Relaxed structures: Pnma BaCu2Se2(101) on R-3m Bi2GeTe4(0001)

1 cell of BaCu2Se2(101) on 4 of Bi2GeTe4(0001), with [010] along [1-210]; the film is strained by +4.6% and +3.8% in the plane and −3.5% along its normal. The learned potential PET-MAD placed the film on the substrate, for up to three pairs of terminations. DFT then relaxed up to 6 Å on each side of the interface, with the rest of the substrate held and the rest of the film rigid, and the same atoms of each slab alone.

The interface (16 Ba, 16 Bi, 32 Cu, 8 Ge, 32 Se and 32 Te atoms), relaxed in r2SCAN+rVV10:
136
Lattice="4.3326 0 0 0 15.0085 0 0 0 67.2" pbc="T T F"
Te 2.169 1.252 6.723
Te 0.003 5.005 6.723
Te 2.169 8.757 6.723
Te 0.003 12.509 6.723
Bi 0.006 0.001 8.466
Bi 2.172 3.754 8.466
Bi 0.006 7.506 8.466
Bi 2.172 11.258 8.466
Te 0.002 2.503 10.574
Te 2.168 6.255 10.574
Te 0.002 10.007 10.574
Te 2.168 13.759 10.574
Ge 2.166 1.251 12.211
Ge 0 5.003 12.211
Ge 2.166 8.755 12.211
Ge 0 12.507 12.211
Te 0 0 13.858
Te 2.166 3.752 13.858
Te 0 7.504 13.858
Te 2.166 11.256 13.858
Bi 0 2.501 15.95
Bi 2.166 6.254 15.95
Bi 0 10.006 15.95
Bi 2.166 13.758 15.95
Te 2.166 1.251 17.696
Te 0 5.003 17.696
Te 2.166 8.755 17.696
Te 0 12.507 17.696
Te 0 0 20.817
Te 2.166 3.752 20.817
Te 0 7.504 20.817
Te 2.166 11.256 20.817
Bi 0 2.501 22.563
Bi 2.166 6.254 22.563
Bi 0 10.006 22.563
Bi 2.166 13.758 22.563
Te 2.166 1.251 24.656
Te 0 5.003 24.656
Te 2.166 8.755 24.656
Te 0 12.507 24.656
Ge 0 0 26.303
Ge 2.166 3.752 26.303
Ge 0 7.504 26.303
Ge 2.166 11.256 26.303
Te 2.166 13.799 27.84
Te 2.165 6.263 27.925
Te 4.332 10.026 28.031
Te 0 2.39 28.07
Bi 0.001 12.637 29.928
Bi 2.166 8.679 30.014
Bi 4.332 4.949 30.055
Bi 2.166 1.258 30.226
Te 2.167 11.337 31.507
Te 2.165 3.788 31.817
Te 4.331 7.407 31.832
Te 4.332 0.039 32.152
Se 0.006 10.345 33.947
Cu 2.175 9.505 34.459
Cu 4.327 1.011 34.65
Se 4.327 3.446 34.585
Ba 2.162 12.718 34.748
Cu 2.16 3.722 35.492
Ba 4.314 6.506 35.699
Se 2.164 0.584 35.902
Cu 4.303 10.129 36.386
Se 2.139 8.724 36.699
Se 4.32 12.447 37.328
Se 2.155 4.791 37.686
Cu 2.206 14.016 37.807
Ba 4.33 2.019 37.927
Cu 2.151 7.096 38.519
Cu 4.321 5.352 38.911
Ba 2.153 10.568 39.276
Cu 4.316 13.622 39.498
Se 4.318 7.74 39.662
Se 2.153 0.079 39.973
Se 4.32 3.667 40.727
Cu 2.156 2.391 40.927
Se 4.32 11.872 41.314
Ba 2.152 5.985 41.624
Cu 4.322 9.02 41.737
Cu 2.155 11.961 42.446
Ba 4.323 14.994 42.559
Se 2.155 9.111 42.867
Cu 4.322 3.584 43.26
Se 2.154 2.309 43.457
Se 4.318 5.9 44.206
Se 2.156 13.243 44.517
Cu 2.151 7.355 44.685
Ba 4.321 10.415 44.912
Cu 2.151 0.663 45.303
Cu 4.321 13.727 45.748
Ba 2.153 3.98 46.147
Cu 4.316 7.034 46.368
Se 4.318 1.152 46.532
Se 2.153 8.499 46.844
Se 4.32 12.087 47.598
Cu 2.156 10.811 47.798
Se 4.32 5.284 48.184
Ba 2.152 14.405 48.495
Cu 4.322 2.432 48.608
Cu 2.155 5.372 49.316
Ba 4.323 8.406 49.43
Se 2.155 2.522 49.738
Cu 4.322 12.004 50.13
Se 2.154 10.729 50.328
Se 4.318 14.32 51.076
Se 2.156 6.655 51.387
Cu 2.151 0.766 51.555
Ba 4.321 3.827 51.783
Cu 2.151 9.083 52.173
Cu 4.321 7.139 52.619
Ba 2.153 12.4 53.018
Cu 4.316 0.445 53.239
Se 4.318 9.572 53.403
Se 2.153 1.91 53.715
Se 4.32 5.498 54.469
Cu 2.156 4.222 54.669
Se 4.32 13.704 55.055
Ba 2.152 7.817 55.366
Cu 4.322 10.852 55.478
Ba 4.321 1.832 56.247
Cu 2.156 13.835 56.251
Se 2.155 10.942 56.591
Cu 4.321 5.328 56.955
Se 2.153 4.075 57.148
Se 4.313 7.553 58.017
Cu 2.173 9.194 58.32
Se 2.156 14.958 58.449
Ba 4.323 12.282 58.673
Cu 2.148 2.516 59.149
Cu 4.318 1.013 59.251
Ba 2.15 5.72 59.756
Cu 0.003 9.221 59.853
Se 4.316 3.165 60.265
Se 2.169 10.117 60.516

The strained slab of Pnma BaCu2Se2(101) alone (16 Ba, 32 Cu and 32 Se atoms), relaxed in r2SCAN+rVV10:
80
Lattice="4.3326 0 0 0 15.0085 0 0 0 40.32" pbc="T T F"
Se 0.15 10.454 6.734
Se 0.033 3.777 7.303
Cu 2.327 9.649 7.423
Ba 2.297 12.666 7.938
Cu 3.634 1.748 8.072
Cu 2.186 3.839 8.355
Ba 0.017 6.556 8.817
Se 1.794 0.613 8.913
Cu 0.074 10.13 9.189
Se 2.197 8.812 9.681
Se 0.069 12.389 10.404
Se 2.144 4.821 10.695
Cu 1.806 14.181 10.858
Ba 4.169 2.062 11.063
Cu 2.16 7.143 11.545
Cu 4.313 5.364 11.96
Ba 2.153 10.583 12.335
Cu 4.316 13.637 12.556
Se 4.317 7.755 12.72
Se 2.153 0.094 13.031
Se 4.319 3.682 13.786
Cu 2.156 2.406 13.986
Se 4.32 11.887 14.372
Ba 2.152 6 14.683
Cu 4.321 9.035 14.795
Cu 2.155 11.976 15.504
Ba 4.322 0.001 15.617
Se 2.155 9.126 15.926
Cu 4.322 3.599 16.318
Se 2.154 2.324 16.516
Se 4.318 5.915 17.264
Se 2.155 13.258 17.575
Cu 2.151 7.37 17.743
Ba 4.32 10.43 17.971
Cu 2.151 0.678 18.361
Cu 4.32 13.742 18.807
Ba 2.153 3.995 19.205
Cu 4.316 7.049 19.427
Se 4.317 1.167 19.591
Se 2.153 8.514 19.902
Se 4.319 12.102 20.656
Cu 2.156 10.826 20.856
Se 4.32 5.299 21.243
Ba 2.152 14.42 21.553
Cu 4.321 2.447 21.666
Cu 2.155 5.387 22.375
Ba 4.322 8.421 22.488
Se 2.155 2.537 22.796
Cu 4.322 12.019 23.189
Se 2.154 10.744 23.386
Se 4.318 14.335 24.135
Se 2.155 6.67 24.446
Cu 2.151 0.781 24.614
Ba 4.32 3.842 24.841
Cu 2.151 9.098 25.232
Cu 4.32 7.154 25.677
Ba 2.153 12.415 26.076
Cu 4.316 0.46 26.297
Se 4.317 9.587 26.461
Se 2.153 1.925 26.773
Se 4.319 5.514 27.527
Cu 2.156 4.237 27.727
Se 4.32 13.719 28.113
Ba 2.152 7.832 28.424
Cu 4.321 10.867 28.537
Ba 4.321 1.847 29.305
Cu 2.156 13.85 29.309
Se 2.155 10.957 29.649
Cu 4.32 5.343 30.014
Se 2.152 4.09 30.206
Se 4.313 7.568 31.075
Cu 2.173 9.209 31.378
Se 2.156 14.973 31.507
Ba 4.323 12.297 31.732
Cu 2.148 2.531 32.208
Cu 4.318 1.028 32.309
Ba 2.15 5.735 32.814
Cu 0.003 9.236 32.911
Se 4.316 3.18 33.324
Se 2.168 10.133 33.574

The interface (16 Ba, 16 Bi, 32 Cu, 8 Ge, 32 Se and 32 Te atoms), relaxed in r2SCAN+rVV10:
136
Lattice="4.3326 0 0 0 15.0085 0 0 0 67.2" pbc="T T F"
Te 2.169 1.252 6.538
Te 0.003 5.005 6.538
Te 2.169 8.757 6.538
Te 0.003 12.509 6.538
Bi 0.006 0.001 8.281
Bi 2.172 3.754 8.281
Bi 0.006 7.506 8.281
Bi 2.172 11.258 8.281
Te 0.002 2.503 10.389
Te 2.168 6.255 10.389
Te 0.002 10.007 10.389
Te 2.168 13.759 10.389
Ge 2.166 1.251 12.026
Ge 0 5.003 12.026
Ge 2.166 8.755 12.026
Ge 0 12.507 12.026
Te 0 0 13.673
Te 2.166 3.752 13.673
Te 0 7.504 13.673
Te 2.166 11.256 13.673
Bi 0 2.501 15.766
Bi 2.166 6.254 15.766
Bi 0 10.006 15.766
Bi 2.166 13.758 15.766
Te 2.166 1.251 17.512
Te 0 5.003 17.512
Te 2.166 8.755 17.512
Te 0 12.507 17.512
Te 0 0 20.633
Te 2.166 3.752 20.633
Te 0 7.504 20.633
Te 2.166 11.256 20.633
Bi 0 2.501 22.378
Bi 2.166 6.254 22.378
Bi 0 10.006 22.378
Bi 2.166 13.758 22.378
Te 2.166 1.251 24.471
Te 0 5.003 24.471
Te 2.166 8.755 24.471
Te 0 12.507 24.471
Ge 0 0 26.118
Ge 2.166 3.752 26.118
Ge 0 7.504 26.118
Ge 2.166 11.256 26.118
Te 0.003 2.522 27.737
Te 4.328 10.046 27.687
Te 2.174 6.186 27.85
Te 2.166 13.742 27.815
Bi 2.174 1.256 29.793
Bi 2.16 8.861 29.762
Bi 0.005 5.016 29.945
Bi 4.331 12.422 29.885
Te 4.323 7.641 31.479
Te 0.006 14.981 31.48
Te 2.165 11.218 31.691
Te 2.183 3.682 31.778
Se 0.087 5.868 34.151
Se 2.178 13.853 34.212
Cu 2.238 4.755 34.267
Ba 0 1.519 34.611
Cu 2.18 11.64 35.051
Cu 0.013 13.171 35.251
Ba 2.178 7.913 35.773
Se 0.013 10.614 35.926
Cu 4.065 4.81 36.207
Se 2.146 3.258 36.404
Se 0.024 14.787 37.242
Cu 2.197 1.023 37.425
Se 0.001 6.591 37.891
Ba 2.18 12.504 38.099
Cu 0.007 9.559 38.159
Cu 2.172 6.5 38.935
Ba 0.007 3.467 39.048
Se 2.171 9.351 39.357
Cu 0.006 14.877 39.749
Se 2.17 1.144 39.947
Se 0.002 12.561 40.695
Se 2.172 5.218 41.006
Cu 2.168 11.106 41.174
Ba 0.004 8.046 41.402
Cu 2.167 2.79 41.792
Cu 0.004 4.734 42.238
Ba 2.17 14.481 42.636
Cu 0 11.427 42.858
Se 0.002 2.301 43.022
Se 2.17 9.962 43.333
Se 0.003 6.374 44.087
Cu 2.173 7.65 44.287
Se 0.004 13.177 44.674
Ba 2.169 4.056 44.984
Cu 0.005 1.021 45.097
Cu 2.172 13.089 45.806
Ba 0.007 10.055 45.919
Se 2.171 0.931 46.227
Cu 0.006 6.457 46.62
Se 2.17 7.732 46.817
Se 0.002 4.141 47.566
Se 2.172 11.806 47.877
Cu 2.168 2.686 48.045
Ba 0.004 14.634 48.273
Cu 2.167 9.379 48.663
Cu 0.004 11.322 49.108
Ba 2.17 6.061 49.507
Cu 0 3.007 49.729
Se 0.002 8.889 49.892
Se 2.17 1.542 50.204
Se 0.003 12.963 50.958
Cu 2.173 14.239 51.158
Se 0.004 4.757 51.544
Ba 2.169 10.644 51.855
Cu 0.005 7.609 51.968
Cu 2.172 4.669 52.676
Ba 0.007 1.635 52.79
Se 2.171 7.519 53.098
Cu 0.006 13.046 53.491
Se 2.17 14.321 53.688
Se 0.002 10.73 54.437
Se 2.172 3.386 54.748
Cu 2.168 9.275 54.916
Ba 0.004 6.214 55.143
Cu 2.167 0.958 55.534
Cu 0.003 2.809 55.913
Ba 2.164 12.666 56.36
Cu 4.328 9.693 56.622
Se 0.004 0.451 56.771
Se 2.171 8.086 57.06
Se 0.007 4.459 57.812
Cu 2.171 5.798 58.233
Se 4.324 11.272 58.521
Ba 2.174 2.183 58.65
Cu 0.016 14.436 59.047
Cu 2.151 12.133 59.348
Ba 0.002 8.296 59.539
Cu 4.329 5.234 60.091
Se 2.182 14.354 60.091
Se 2.166 6.103 60.722

The strained slab of Pnma BaCu2Se2(101) alone (16 Ba, 32 Cu and 32 Se atoms), relaxed in r2SCAN+rVV10:
80
Lattice="4.3326 0 0 0 15.0085 0 0 0 40.32" pbc="T T F"
Se 0.11 5.826 6.742
Se 2.149 13.841 6.99
Ba 4.3 1.355 7.495
Cu 2.327 4.931 7.458
Cu 2.159 11.708 7.997
Cu 4.318 13.141 8.106
Ba 2.197 7.939 8.577
Se 0.004 10.632 8.799
Cu 0.2 4.928 8.923
Se 2.103 3.204 9.224
Se 4.309 14.75 10.111
Cu 2.144 0.989 10.296
Se 0.009 6.602 10.694
Cu 0.004 9.536 11.01
Ba 2.155 12.496 10.982
Cu 2.169 6.517 11.778
Ba 0.004 3.484 11.891
Se 2.168 9.367 12.2
Cu 0.003 14.894 12.592
Se 2.167 1.161 12.79
Se 4.332 12.578 13.538
Se 2.169 5.235 13.849
Cu 2.165 11.123 14.017
Ba 0.002 8.063 14.245
Cu 2.164 2.807 14.635
Cu 0.001 4.751 15.081
Ba 2.167 14.498 15.479
Cu 4.33 11.444 15.701
Se 4.331 2.318 15.865
Se 2.167 9.979 16.176
Se 0 6.391 16.93
Cu 2.17 7.667 17.13
Se 0.001 13.194 17.517
Ba 2.166 4.073 17.827
Cu 0.002 1.038 17.94
Cu 2.169 13.106 18.649
Ba 0.004 10.072 18.762
Se 2.168 0.947 19.07
Cu 0.003 6.474 19.463
Se 2.167 7.749 19.66
Se 4.332 4.158 20.409
Se 2.169 11.823 20.72
Cu 2.165 2.703 20.888
Ba 0.002 14.651 21.116
Cu 2.164 9.395 21.506
Cu 0.001 11.339 21.951
Ba 2.167 6.078 22.35
Cu 4.33 3.024 22.572
Se 4.331 8.906 22.735
Se 2.167 1.559 23.047
Se 0 12.979 23.801
Cu 2.17 14.256 24.001
Se 0.001 4.774 24.387
Ba 2.166 10.661 24.698
Cu 0.002 7.626 24.811
Cu 2.169 4.686 25.519
Ba 0.004 1.652 25.633
Se 2.168 7.536 25.941
Cu 0.003 13.063 26.334
Se 2.167 14.338 26.531
Se 4.332 10.747 27.279
Se 2.169 3.403 27.59
Cu 2.165 9.291 27.759
Ba 0.002 6.231 27.986
Cu 2.164 0.975 28.377
Cu 0 2.826 28.756
Ba 2.161 12.683 29.203
Cu 4.325 9.71 29.465
Se 0.001 0.468 29.614
Se 2.168 8.102 29.903
Se 0.004 4.476 30.655
Cu 2.168 5.815 31.075
Se 4.321 11.289 31.364
Ba 2.171 2.2 31.493
Cu 0.013 14.452 31.89
Cu 2.148 12.15 32.191
Ba 4.332 8.313 32.382
Cu 4.326 5.251 32.934
Se 2.179 14.371 32.934
Se 2.163 6.12 33.565

The interface (16 Ba, 16 Bi, 32 Cu, 8 Ge, 32 Se and 32 Te atoms), relaxed in r2SCAN+rVV10:
136
Lattice="4.3326 0 0 0 15.0085 0 0 0 69.12" pbc="T T F"
Te 2.169 1.252 6.968
Te 0.003 5.005 6.968
Te 2.169 8.757 6.968
Te 0.003 12.509 6.968
Bi 0.006 0.001 8.71
Bi 2.172 3.754 8.71
Bi 0.006 7.506 8.71
Bi 2.172 11.258 8.71
Te 0.002 2.503 10.818
Te 2.168 6.255 10.818
Te 0.002 10.007 10.818
Te 2.168 13.759 10.818
Ge 2.166 1.251 12.455
Ge 0 5.003 12.455
Ge 2.166 8.755 12.455
Ge 0 12.507 12.455
Te 0 0 14.102
Te 2.166 3.752 14.102
Te 0 7.504 14.102
Te 2.166 11.256 14.102
Bi 0 2.501 16.195
Bi 2.166 6.254 16.195
Bi 0 10.006 16.195
Bi 2.166 13.758 16.195
Te 2.166 1.251 17.941
Te 0 5.003 17.941
Te 2.166 8.755 17.941
Te 0 12.507 17.941
Te 0 0 21.062
Te 2.166 3.752 21.062
Te 0 7.504 21.062
Te 2.166 11.256 21.062
Bi 0 2.501 22.808
Bi 2.166 6.254 22.808
Bi 0 10.006 22.808
Bi 2.166 13.758 22.808
Te 2.166 1.251 24.9
Te 0 5.003 24.9
Te 2.166 8.755 24.9
Te 0 12.507 24.9
Ge 0 0 26.547
Ge 2.166 3.752 26.547
Ge 0 7.504 26.547
Ge 2.166 11.256 26.547
Te 0.001 2.49 28.241
Te 2.175 6.255 28.174
Te 0.004 9.952 28.155
Te 2.166 13.772 28.234
Bi 2.166 8.82 30.233
Bi 2.17 1.17 30.31
Bi 0.009 5.064 30.267
Bi 4.327 12.473 30.316
Te 0.004 7.586 31.987
Te 2.186 3.841 32.083
Te 2.163 11.233 32.07
Te 0.002 14.884 32.051
Se 0.053 2.035 34.328
Cu 2.219 2.763 34.798
Ba 0.06 5.465 34.86
Se 2.239 7.904 35.584
Cu 0.073 9.025 35.77
Se 0.163 11.425 36.401
Se 2.225 3.912 36.952
Ba 0.003 0.933 37.246
Cu 2.384 12.336 37.156
Cu 2.213 6.315 37.476
Cu 0.062 4.37 38.072
Ba 2.238 9.412 38.477
Cu 0.248 12.406 38.598
Se 0.055 6.779 38.812
Se 2.152 14.119 38.947
Se 0.048 2.651 39.874
Cu 2.217 1.375 40.074
Se 0.049 10.856 40.46
Ba 2.213 4.969 40.771
Cu 0.05 8.005 40.883
Cu 2.216 10.945 41.592
Ba 0.051 13.978 41.705
Se 2.216 8.095 42.014
Cu 0.051 2.568 42.406
Se 2.215 1.293 42.603
Se 0.047 4.884 43.352
Se 2.217 12.227 43.663
Cu 2.212 6.339 43.831
Ba 0.049 9.399 44.059
Cu 2.212 14.655 44.449
Cu 0.049 12.711 44.895
Ba 2.214 2.964 45.293
Cu 0.044 6.018 45.515
Se 0.046 0.136 45.679
Se 2.214 7.483 45.99
Se 0.048 11.071 46.744
Cu 2.217 9.795 46.944
Se 0.049 4.268 47.331
Ba 2.213 13.389 47.641
Cu 0.05 1.416 47.754
Cu 2.216 4.356 48.462
Ba 0.051 7.39 48.576
Se 2.216 1.506 48.884
Cu 0.051 10.988 49.277
Se 2.215 9.713 49.474
Se 0.047 13.304 50.223
Se 2.217 5.639 50.534
Cu 2.212 14.759 50.702
Ba 0.049 2.811 50.929
Cu 2.212 8.067 51.32
Cu 0.049 6.123 51.765
Ba 2.214 11.384 52.164
Cu 0.044 14.438 52.385
Se 0.046 8.556 52.549
Se 2.214 0.895 52.861
Se 0.048 4.483 53.615
Cu 2.217 3.206 53.815
Se 0.049 12.688 54.201
Ba 2.213 6.801 54.512
Cu 0.05 9.836 54.625
Cu 2.216 12.776 55.333
Ba 0.051 0.801 55.447
Se 2.216 9.926 55.755
Cu 0.051 4.399 56.148
Se 2.215 3.124 56.345
Se 0.048 6.62 57.332
Se 2.214 13.989 57.408
Cu 2.2 8.24 57.556
Ba 0.048 11.344 57.711
Cu 2.214 1.402 58.062
Cu 0.045 14.422 58.68
Cu 0.034 8.448 59.046
Ba 2.215 4.714 59.12
Se 0.049 1.864 59.236
Se 2.205 9.39 59.733
Cu 2.216 11.758 60.376
Se 0.047 12.904 60.649
Ba 2.213 0.333 61.194
Cu 0.052 3.058 61.391
Se 2.22 3.485 62.193

The strained slab of Pnma BaCu2Se2(101) alone (16 Ba, 32 Cu and 32 Se atoms), relaxed in r2SCAN+rVV10:
80
Lattice="4.3326 0 0 0 15.0085 0 0 0 43.2" pbc="T T F"
Se 0.062 2.259 7.522
Cu 2.228 2.689 8.264
Ba 0.078 5.407 8.501
Se 2.26 7.846 9.079
Cu 0.093 8.973 9.345
Se 0.189 11.35 9.961
Se 2.232 3.88 10.479
Ba 0.022 1.051 10.583
Cu 2.429 12.31 10.702
Cu 2.246 6.294 11.025
Cu 0.066 4.358 11.631
Ba 2.262 9.403 11.985
Cu 0.293 12.432 12.119
Se 0.082 6.768 12.31
Se 2.151 14.158 12.364
Se 0.071 2.623 13.37
Cu 2.241 1.347 13.57
Se 0.072 10.828 13.957
Ba 2.237 4.941 14.267
Cu 0.073 7.977 14.38
Cu 2.24 10.917 15.089
Ba 0.075 13.95 15.202
Se 2.239 8.067 15.51
Cu 0.074 2.54 15.903
Se 2.238 1.265 16.1
Se 0.07 4.856 16.849
Se 2.24 12.199 17.16
Cu 2.236 6.311 17.328
Ba 0.072 9.371 17.556
Cu 2.235 14.627 17.946
Cu 0.072 12.683 18.392
Ba 2.238 2.936 18.79
Cu 0.068 5.99 19.012
Se 0.07 0.108 19.175
Se 2.238 7.455 19.487
Se 0.071 11.043 20.241
Cu 2.241 9.767 20.441
Se 0.072 4.24 20.828
Ba 2.237 13.361 21.138
Cu 0.073 1.388 21.251
Cu 2.24 4.328 21.959
Ba 0.075 7.362 22.073
Se 2.239 1.478 22.381
Cu 0.074 10.96 22.774
Se 2.238 9.685 22.971
Se 0.07 13.276 23.72
Se 2.24 5.611 24.031
Cu 2.236 14.731 24.199
Ba 0.072 2.783 24.426
Cu 2.235 8.039 24.816
Cu 0.072 6.095 25.262
Ba 2.238 11.356 25.661
Cu 0.068 14.41 25.882
Se 0.07 8.528 26.046
Se 2.238 0.867 26.358
Se 0.071 4.455 27.112
Cu 2.241 3.179 27.312
Se 0.072 12.66 27.698
Ba 2.237 6.773 28.009
Cu 0.073 9.808 28.121
Cu 2.24 12.748 28.83
Ba 0.075 0.773 28.944
Se 2.239 9.898 29.252
Cu 0.074 4.372 29.644
Se 2.238 3.096 29.842
Se 0.071 6.592 30.829
Se 2.238 13.961 30.905
Cu 2.223 8.212 31.053
Ba 0.071 11.316 31.208
Cu 2.237 1.374 31.559
Cu 0.068 14.394 32.177
Cu 0.057 8.42 32.543
Ba 2.238 4.686 32.617
Se 0.072 1.837 32.733
Se 2.228 9.362 33.23
Cu 2.24 11.73 33.873
Se 0.07 12.876 34.146
Ba 2.237 0.305 34.691
Cu 0.076 3.031 34.888
Se 2.244 3.457 35.69
